Relaxed structures: P63/mmc Mg(0001) on Pm-3m FeCo(110)

5 cells of Mg(0001) on 4 of FeCo(110), with [1-100] along [001]; the film is strained by +3.9% and +1.8% in the plane and −1.3% along its normal. The learned potential PET-MAD placed the film on the substrate, for up to three pairs of terminations. DFT then relaxed up to 6 Å on each side of the interface, with the rest of the substrate held and the rest of the film rigid, and the same atoms of each slab alone.

The interface (Co24Fe24Mg25), relaxed in r2SCAN+rVV10:
73
Lattice="-5.6559 0 0 -2.8279 -7.9986 0 0 0 35.84" pbc="T T F"
Fe -5.656 -5.999 6.63
Fe -2.828 -5.999 6.63
Co -4.242 -3.999 6.63
Co -1.414 -3.999 6.63
Fe -5.656 -2 6.63
Fe -2.828 -2 6.63
Co -4.242 0 6.63
Co -1.414 0 6.63
Co -7.07 -5.999 8.629
Co -4.242 -5.999 8.629
Fe -5.656 -3.999 8.629
Fe -2.828 -3.999 8.629
Co -4.242 -2 8.629
Co -1.414 -2 8.629
Fe -2.828 0 8.629
Fe 0 0 8.629
Fe -5.656 -5.999 10.629
Fe -2.828 -5.999 10.629
Co -4.242 -3.999 10.629
Co -1.414 -3.999 10.629
Fe -5.656 -2 10.629
Fe -2.828 -2 10.629
Co -4.242 0 10.629
Co -1.414 0 10.629
Co -7.07 -6 12.615
Co -4.243 -6 12.623
Fe -5.656 -4 12.625
Fe -2.828 -3.999 12.625
Co -4.242 -1.999 12.618
Co -1.414 -2.002 12.623
Fe -5.654 0 12.626
Fe -2.83 -0.002 12.626
Fe -5.673 -6.003 14.624
Fe -2.812 -6 14.62
Co -7.069 -4.008 14.624
Co -4.242 -3.994 14.619
Fe -5.645 -2.002 14.625
Fe -2.839 -2 14.625
Co -4.242 -0.001 14.637
Co -1.414 -0.004 14.612
Co -4.239 -5.975 16.455
Co -1.411 -2.04 16.481
Co -7.076 -6.027 16.593
Co -4.242 -1.964 16.579
Fe -5.595 -7.998 16.67
Fe -5.644 -4.008 16.66
Fe -2.84 -3.996 16.656
Fe -0.059 -0.001 16.656
Mg -4.272 -6.321 18.938
Mg -1.44 -1.49 18.947
Mg -7.081 -7.911 18.973
Mg -7.084 -4.699 18.975
Mg -4.266 -3.122 18.977
Mg -5.24 -7.897 21.52
Mg -2.417 -6.296 21.52
Mg -5.24 -4.702 21.521
Mg -2.411 -3.092 21.52
Mg -5.243 -1.501 21.522
Mg -7.104 -7.904 24.071
Mg -4.276 -6.304 24.071
Mg -7.104 -4.704 24.071
Mg -4.276 -3.104 24.071
Mg -1.448 -1.505 24.071
Mg -5.233 -7.908 26.65
Mg -2.405 -6.308 26.65
Mg -5.233 -4.709 26.65
Mg -2.405 -3.109 26.65
Mg -5.233 -1.509 26.65
Mg -7.102 -7.905 29.231
Mg -4.274 -6.305 29.231
Mg -7.102 -4.705 29.231
Mg -4.274 -3.106 29.231
Mg -1.446 -1.506 29.231

The strained slab of P63/mmc Mg(0001) alone (Mg25), relaxed in r2SCAN+rVV10:
25
Lattice="-5.6559 0 0 -2.8279 -7.9986 0 0 0 24" pbc="T T F"
Mg -7.116 -7.915 6.807
Mg -4.288 -6.315 6.806
Mg -7.116 -4.715 6.807
Mg -4.289 -3.116 6.806
Mg -1.461 -1.515 6.806
Mg -5.249 -7.913 9.434
Mg -2.421 -6.313 9.433
Mg -5.249 -4.714 9.433
Mg -2.421 -3.114 9.433
Mg -5.25 -1.515 9.433
Mg -7.111 -7.915 11.986
Mg -4.284 -6.315 11.986
Mg -7.111 -4.716 11.986
Mg -4.284 -3.116 11.986
Mg -1.456 -1.516 11.986
Mg -5.241 -7.92 14.566
Mg -2.413 -6.32 14.566
Mg -5.241 -4.72 14.566
Mg -2.413 -3.12 14.566
Mg -5.241 -1.521 14.566
Mg -7.11 -7.916 17.147
Mg -4.282 -6.317 17.147
Mg -7.11 -4.717 17.147
Mg -4.282 -3.117 17.147
Mg -1.454 -1.517 17.147
